Relaxed structures: LaTl on amorphous Al2O3

The learned potential PET-MAD made the oxide and the electrode by melting and quenching. DFT then relaxed the atoms toward forces of 0.1 eV/Å.

A periodic stack of oxide and electrode (Al58La19O87Tl18), relaxed in r2SCAN:
182
Lattice="10.5 0 0 0 10.5 0 0 0 27.6525" pbc="T T T"
O 6.132 3.597 0.287
Al 2.734 5.924 0.25
O 8.982 4.379 0.356
Al 5.627 1.9 0.528
O 2.623 4.183 0.492
O 6.419 6.073 0.546
Al 0.251 0.512 0.632
O 3.888 1.44 0.701
O 1.628 9.86 0.931
Al 3.48 10.166 0.896
Al 2.564 2.591 1.002
O 0.956 6.154 1.16
Al 5.608 7.611 1.235
Al 1.016 7.977 1.181
Al 7.397 4.756 1.297
O 9.608 8.226 1.408
Al 10.103 5.173 1.54
O 3.982 6.708 1.509
O 4.883 9.369 1.684
O 6.171 1.35 2.127
O 10.072 1.137 2.157
O 8.64 5.913 2.322
O 2.229 2.374 2.727
O 0.169 4.09 2.801
O 6.512 7.573 2.811
Al 8.378 7.923 2.833
O 1.873 7.976 2.838
Al 6.145 10.121 2.807
O 7.188 4.024 2.914
O 7.939 9.742 2.932
Al 0.464 2.374 3.071
Al 3.204 6.751 3.1
Al 6.396 2.532 3.432
O 2.622 5.161 3.541
Al 9.138 0.461 3.68
Al 3.075 3.479 3.898
Al 8.146 5.278 4.041
O 4.727 2.768 4.224
O 7.727 1.687 4.269
Al 1.025 8.384 4.323
Al 0.798 4.961 4.359
O 8.477 7.128 4.447
O 10.168 9.515 4.387
O 5.47 9.978 4.36
Al 6.043 7.199 4.533
O 4.228 7.262 4.526
O 10.454 1.623 4.551
O 9.558 4.652 4.992
O 6.561 5.522 5.014
O 0.838 6.691 4.955
O 1.714 3.557 5.129
O 2.091 9.004 5.596
O 6.668 8.187 5.939
O 2.909 1.441 6.029
Al 0.997 2.045 5.961
Al 4.557 2.159 5.996
Al 3.451 7.927 6.006
Al 5.82 9.807 6.039
Al 7.638 1.666 6.061
Al 8.258 7.369 6.225
Al 9.976 9.831 6.193
O 8.5 0.187 6.294
O 5.944 1.105 6.415
O 7.721 3.33 6.715
O 4.871 3.734 6.721
Al 6.471 4.761 6.743
O 9.85 8.115 6.735
O 0.758 0.366 6.834
Al 9.423 4.306 6.775
Al 0.798 6.918 6.794
O 4.275 9.267 6.839
O 2.584 6.789 7.008
Al 2.564 10.39 6.968
O 10.42 2.828 7.149
O 8.186 5.796 7.066
O 0.196 5.46 7.547
La 3.115 4.713 8.036
La 0.094 1.307 9.125
Tl 5.918 5.973 9.179
Tl 3.39 1.529 9.409
La 9.238 6.282 9.452
La 4.168 8.881 9.505
La 6.52 2.621 9.755
Tl 7.414 9.201 9.772
Tl 0.952 8.637 9.898
Tl 9.45 3.498 11.222
Tl 3.695 6.222 11.31
La 2.501 3.302 11.916
Tl 2.151 0.04 12.172
La 7.033 6.143 12.204
La 9.371 9.182 12.571
La 5.49 10.159 12.7
Tl 7.056 2.337 12.928
Tl 10.349 5.96 12.896
La 3.039 7.601 14.071
La 10.039 2.255 14.294
Tl 1.93 4.332 14.951
La 5.58 4.33 15.039
Tl 6.556 7.657 14.984
Tl 0.428 9.42 15.36
La 2.944 1.214 15.586
La 7.612 0.004 16.111
La 9.754 6.507 16.283
Tl 8.36 3.354 16.914
Tl 3.049 5.979 17.059
Tl 0.086 1.032 17.435
Tl 5.181 0.578 18.243
La 5.991 6.932 18.232
La 2.502 9.025 18.206
Tl 5.261 3.599 18.267
La 1.213 3.8 18.963
Tl 8.725 5.249 19.27
O 3.486 7.983 20.044
Al 0.325 0.507 20.082
La 7.778 1.601 20.243
O 1.571 9.792 20.313
O 6.32 7.385 20.643
O 0.369 2.195 20.733
O 9.394 10.298 20.917
Al 6.242 4.686 21.019
O 1.899 4.899 20.962
Al 4.654 7.281 21.161
O 6.237 2.946 21.39
O 4.594 5.486 21.409
Al 0.478 6.019 21.365
Al 2.527 8.869 21.463
O 9.507 7.216 21.633
Al 7.686 6.995 21.713
Al 9.397 8.966 22.039
O 1.651 7.376 22.098
Al 3.226 4.523 22.177
Al 0.535 2.93 22.328
O 4.224 8.546 22.321
O 7.106 5.541 22.587
O 7.152 0.838 22.724
O 2.269 2.992 22.669
O 7.726 8.572 22.687
O 0.043 4.673 22.767
O 2.311 10.058 22.945
Al 5.85 2.222 22.963
O 10.147 1.712 23.381
O 4.565 3.561 23.375
O 4.506 1.012 23.532
O 10.214 9.357 23.539
O 3.044 5.553 23.723
Al 2.235 7.095 23.742
Al 4.01 9.672 23.671
Al 7.055 9.836 23.691
Al 3.266 2.246 23.939
O 7.244 2.978 23.91
Al 0.957 0.137 23.993
Al 8.472 1.683 24.005
Al 7.232 4.718 24.146
Al 10.44 5.215 24.427
O 0.649 6.83 24.589
O 3.162 8.277 24.673
O 5.633 9.45 24.691
O 1.852 1.435 24.827
O 8.102 0.121 24.914
Al 4.118 4.721 24.898
O 8.76 5.011 25.035
Al 10.305 8.37 25.041
O 5.914 4.956 25.295
O 3.274 3.258 25.495
O 1.017 9.565 25.608
O 0.474 4.043 25.721
O 8.804 2.298 25.919
Al 1.666 2.737 26.032
O 9.097 7.955 26.147
Al 2.506 8.804 26.199
Al 9.284 3.894 26.349
Al 8.099 0.842 26.52
O 3.953 5.678 26.542
Al 5.676 9.649 26.475
O 3.923 9.657 26.876
O 6.359 0.791 26.969
Al 5.544 5.081 27.034
O 2.09 7.596 27.368
O 9.205 10.43 27.531
O 1.205 1.926 27.61
O 6.723 8.642 27.592
Al 8.591 8.68 27.598

A periodic stack of oxide and electrode (Al58La19O87Tl18), relaxed in r2SCAN:
182
Lattice="10.5 0 0 0 10.5 0 0 0 26.6177" pbc="T T T"
O 4.761 2.293 0.021
O 10.317 7.281 0.138
O 6.965 3.899 0.201
O 6.026 10.29 0.235
Al 5.95 8.58 0.263
Al 5.266 3.98 0.425
O 0.472 1.575 0.649
O 7.695 8.132 0.645
Al 0.697 3.352 0.83
Al 2.566 5.258 0.864
Al 5.841 1.233 1.102
O 4.51 8.146 1.141
O 0.651 9.445 1.233
Al 8.028 3.441 1.484
O 2.341 3.601 1.579
O 9.761 3.822 1.749
O 7.494 1.693 1.835
O 1.788 6.462 1.891
Al 0.461 7.714 1.896
Al 0.853 0.501 2.056
O 4.947 4.016 2.21
Al 7.855 7.708 2.339
O 4.805 1.373 2.551
Al 3.506 2.762 2.65
O 9.374 6.857 2.643
O 2.372 1.004 2.731
O 7.696 4.585 2.789
O 6.313 6.932 2.754
Al 4.638 7.67 2.795
Al 8.216 0.608 3.058
Al 6.05 5.138 3.101
O 9.996 0.643 3.167
O 7.756 9.316 3.191
Al 9.426 5.084 3.32
Al 3.793 0.233 3.455
O 3.843 6.273 3.505
Al 1.99 6.352 3.731
O 1.081 7.975 3.695
O 0.71 4.977 3.81
O 4.276 9.075 3.859
O 2.992 3.268 4.327
O 8.121 1.164 4.758
O 5.944 5.207 4.814
Al 10.031 0.823 4.99
Al 1.367 3.771 4.953
Al 7.746 8.994 4.98
O 3.829 0.871 5.068
O 8.809 4.903 5.136
O 0.026 2.54 5.221
Al 0.501 8.727 5.174
O 9.406 9.544 5.361
O 1.157 10.394 5.447
Al 4.288 5.821 5.451
O 2.466 6.088 5.468
O 6.315 9.857 5.603
Al 4.744 8.987 5.707
Al 3.985 2.589 5.767
Al 7.327 5.783 5.796
O 7.835 7.46 5.755
O 4.91 7.332 6.039
Al 6.98 0.96 6.151
Al 2.605 0.402 6.326
O 5.783 2.28 6.257
Al 9.617 3.772 6.319
O 4.221 4.262 6.484
O 0.39 7.577 6.471
O 0.834 4.47 6.551
O 2.658 2.057 6.899
Al 1.422 6.197 6.918
O 3.659 9.646 6.971
Al 5.728 3.742 7.393
O 6.661 5.258 7.35
O 7.975 0.351 7.482
La 9.148 8.518 7.838
La 1.862 3.256 8.767
Tl 9.003 4.551 8.862
La 4.076 9.395 9.322
La 8.227 1.379 9.485
Tl 2.212 6.597 9.458
La 6.066 6.169 9.56
Tl 0.875 10.198 9.664
Tl 5.14 2.63 9.824
Tl 7.821 8.768 10.933
La 9.765 5.983 11.438
Tl 2.728 0.966 11.721
Tl 10.471 2.535 11.734
La 2.769 4.33 11.679
Tl 7.053 3.964 11.857
La 5.923 0.743 12.5
La 2.277 7.861 12.563
Tl 5.478 7.883 12.727
La 10.077 10.089 13.145
La 5.045 4.914 14.228
Tl 0.617 5.466 14.41
La 8.609 2.832 14.59
La 8.103 7.023 14.551
Tl 3.303 9.95 14.636
La 2.249 2.6 14.85
Tl 7.446 10.099 15.239
Tl 5.402 1.737 15.711
Tl 2.871 5.701 16.439
Tl 10.431 0.923 16.481
La 1.16 8.412 16.826
Tl 6.863 4.915 16.911
La 5.037 8.041 16.903
Tl 9.008 6.772 17.533
Tl 2.993 0.665 17.571
La 0.286 4.072 17.931
La 4.335 3.617 18.343
La 8.039 9.755 18.277
Al 7.662 4.038 19.364
O 4.246 7.758 19.436
O 1.446 8.022 19.441
O 9.212 3.193 19.632
O 2.3 5 19.593
Al 2.735 6.783 19.584
O 5.926 10.143 19.733
O 6.243 2.845 19.915
Al 9.021 6.764 20.241
O 1.203 2.492 20.372
Al 4.564 9.207 20.398
O 0.1 0.101 20.539
Al 6.526 1.13 20.462
O 8.551 8.478 20.507
Al 1.429 9.394 20.489
O 3.027 10.221 20.53
O 7.813 5.443 20.61
O 8.262 0.865 20.705
Al 9.953 1.957 20.66
O 3.614 2.816 20.849
Al 2.15 3.916 20.936
Al 2.538 1.362 20.959
Al 9.105 9.9 21.283
O 5.152 5.066 21.439
Al 5.247 3.235 21.548
O 2.768 6.659 21.54
O 10.095 6.595 21.762
O 5.58 1.281 21.921
Al 6.945 5.184 22.121
O 4.718 8.595 22.105
O 1.195 8.854 22.199
O 6.971 3.387 22.279
Al 4.489 6.583 22.269
Al 1.248 7.098 22.342
O 9.961 2.537 22.442
O 1.847 1.003 22.578
O 1.928 3.933 22.699
O 6.325 6.652 22.905
O 9.383 10.035 23.005
Al 8.453 3.074 23.182
O 4.789 3.256 23.417
O 8.489 4.865 23.416
Al 9.501 6.254 23.426
Al 0.712 10.204 23.361
Al 1.129 2.39 23.499
Al 5.852 1.849 23.572
Al 4.957 9.573 23.61
Al 3.322 4.093 23.851
O 3.834 5.838 23.886
O 0.685 6.44 23.976
O 6.768 9.383 23.984
O 7.596 1.659 24.075
Al 6.913 7.597 24.211
O 4.7 0.701 24.319
Al 8.238 10.49 24.301
O 0.319 1.18 24.534
O 8.633 7.405 24.545
O 3.966 8.588 24.688
O 2.558 2.761 24.81
O 1.021 9.27 24.886
Al 4.15 6.763 25.406
Al 3.584 1.465 25.527
O 5.884 7.278 25.597
Al 0.924 6.421 25.714
Al 2.575 8.994 25.683
O 9.144 10.005 25.767
Al 0.468 0.202 26.019
O 2.478 7.195 26.044
Al 9.042 8.269 26.112
O 2.59 0.186 26.207
O 1.154 4.8 26.384
O 4.104 5.236 26.529

A periodic stack of oxide and electrode (Al58La19O87Tl18), relaxed in r2SCAN:
182
Lattice="10.5 0 0 0 10.5 0 0 0 26.8711" pbc="T T T"
Al 1.568 8.464 0.004
O 7.996 9.941 0.075
Al 3.738 1.502 0.244
O 4.614 3.036 0.356
O 5.695 7.814 0.42
Al 9.289 5.492 0.493
O 5.092 0.216 0.624
Al 2.059 5.838 0.579
O 8.753 3.775 0.742
Al 4.439 9.076 0.697
Al 9.812 9.905 0.748
Al 6.231 3.446 0.872
Al 6.794 0.292 1.036
O 8.174 6.616 1.048
O 9.904 1.102 1.067
O 0.405 5.36 1.102
O 7.145 1.986 1.214
O 1.138 9.734 1.283
O 2.327 7.409 1.381
Al 1.254 1.106 1.627
Al 6.57 6.665 1.551
O 5.772 5.035 1.742
Al 8.969 2.357 1.887
O 3.041 1.543 2.125
O 9.444 8.889 2.107
O 2.547 4.841 2.199
O 4.064 9.14 2.464
O 0.337 2.803 2.568
Al 0.835 4.515 2.63
Al 4.215 4.998 2.712
O 6.837 9.976 2.686
Al 2.973 7.813 2.915
Al 8.061 8.711 3.147
O 6.857 7.377 3.199
Al 0.279 9.277 3.261
O 0.825 0.437 3.402
O 4.232 6.643 3.402
O 8.339 2.03 3.485
Al 3.676 2.216 3.622
Al 5.23 9.914 3.558
O 4.53 3.778 3.93
O 1.567 8.172 3.934
O 5.138 1.135 3.967
O 10.497 5.036 4.024
Al 0.617 1.974 4.184
Al 6.929 1.607 4.405
O 9.293 8.911 4.431
Al 5.609 7.163 4.471
O 2.207 2.754 4.577
O 5.242 8.822 4.937
O 6.612 2.969 5.448
O 5.808 5.801 5.521
O 7.398 0.375 5.616
Al 1.458 7.398 5.558
O 10.334 1.622 5.664
Al 5.25 4.105 5.705
Al 10.023 5.187 5.675
O 2.37 5.939 5.688
Al 2.294 4.179 5.823
O 10.299 6.911 6.015
Al 9.138 8.227 6.043
Al 8.968 0.728 6.307
O 7.523 7.645 6.304
O 8.436 4.955 6.43
O 0.627 3.993 6.471
O 3.783 3.713 6.619
Al 7.626 3.427 6.845
O 1.677 8.634 6.778
Al 6.936 6.034 7
O 9.562 9.683 6.967
La 6.143 9.391 7.263
O 8.733 2.198 7.377
Al 0.073 2.533 7.37
O 6.222 4.264 7.485
Al 0.716 9.758 7.812
O 0.781 1.034 8.006
La 2.442 7.251 8.657
La 4.463 3.535 9.004
Tl 5.508 6.758 9.336
Tl 3.834 10.123 9.457
Tl 0.866 4.419 9.739
La 0.827 1.2 10.385
La 8.527 6.069 10.406
Tl 0.038 8.638 10.353
Tl 7.72 10.086 10.465
Tl 7.942 2.672 10.704
Tl 2.641 3.596 12.07
La 5.442 8.384 12.111
La 4.989 0.992 12.188
La 5.687 4.674 12.386
La 1.929 6.795 12.356
La 9.81 4.027 13.305
La 9.181 9.795 13.43
Tl 1.749 1.044 13.538
Tl 7.993 6.768 13.584
Tl 7.425 1.987 14.13
Tl 4.559 6.583 14.972
Tl 6.166 9.838 14.958
Tl 0.156 6.755 15.116
La 2.679 9.065 15.336
La 2.277 4.144 15.371
Tl 6.775 4.483 15.538
Tl 4.167 1.538 15.674
Tl 10.143 1.75 15.67
Tl 10.16 9.284 16.747
La 7.198 7.486 16.837
La 7.722 0.52 17.803
La 2.216 7.29 18.021
La 4.996 3.448 18.061
La 9.328 4.205 18.077
Tl 4.723 9.702 18.244
O 8.687 6.43 18.257
La 1.532 1.16 18.419
Al 2.042 4.319 18.467
O 10.402 2.473 19.382
O 0.417 7.854 19.635
Al 9.378 6.979 19.729
O 8.781 0.39 20.065
O 8.022 3.3 20.243
O 4.473 3.745 20.201
O 2.468 1.118 20.602
Al 9.194 2.038 20.559
O 9.585 5.389 20.595
O 6.604 5.788 20.558
Al 0.945 5.092 20.748
O 8.304 8.029 20.713
Al 2.936 2.877 20.775
Al 3.627 10.347 21
Al 1.144 8.206 21.177
O 2.848 8.665 21.17
Al 5.214 4.882 21.285
Al 8.83 9.63 21.256
Al 7.85 4.687 21.36
Al 6.983 7.196 21.589
O 1.663 3.813 21.806
O 1.199 6.57 21.819
O 4.138 6.048 21.875
O 10.495 9.323 22.006
O 5.74 8.256 22.2
O 6.338 3.912 22.333
Al 3.994 7.702 22.278
O 9.423 1.987 22.354
O 3.8 2.629 22.353
O 7.656 10.139 22.455
O 7.87 6.104 22.699
O 4.213 10.258 22.732
Al 5.955 9.961 23.087
Al 5.353 2.711 23.235
Al 2.736 3.655 23.412
O 10.1 4.85 23.427
Al 8.237 1.106 23.533
Al 10.252 3.093 23.546
Al 0.872 6.09 23.474
O 6.426 1.342 23.641
Al 0.148 9.289 23.823
O 10.273 7.466 23.941
O 3.26 7.933 23.894
O 2.329 5.302 24.009
O 1.365 2.6 24.165
Al 8.834 6.33 24.154
O 4.324 3.574 24.433
O 1.598 10.123 24.389
O 9.208 10.241 24.378
Al 3.608 9.682 24.56
O 8.876 2.55 24.676
O 5.512 9.235 24.739
Al 3.196 6.487 25.049
O 7.745 7.645 25.013
Al 1.935 1.226 25.126
O 5.062 6.245 25.071
O 3.665 0.909 25.285
Al 5.999 7.667 25.419
O 8.989 5.308 25.622
Al 8.625 9.054 25.568
Al 8.272 3.7 25.833
Al 4.808 4.468 25.825
O 1.638 6.909 25.958
O 6.579 4.048 26.094
O 10.271 8.844 26.258
O 3.216 9.026 26.336
O 3.405 5.284 26.515
O 1.875 1.58 26.854
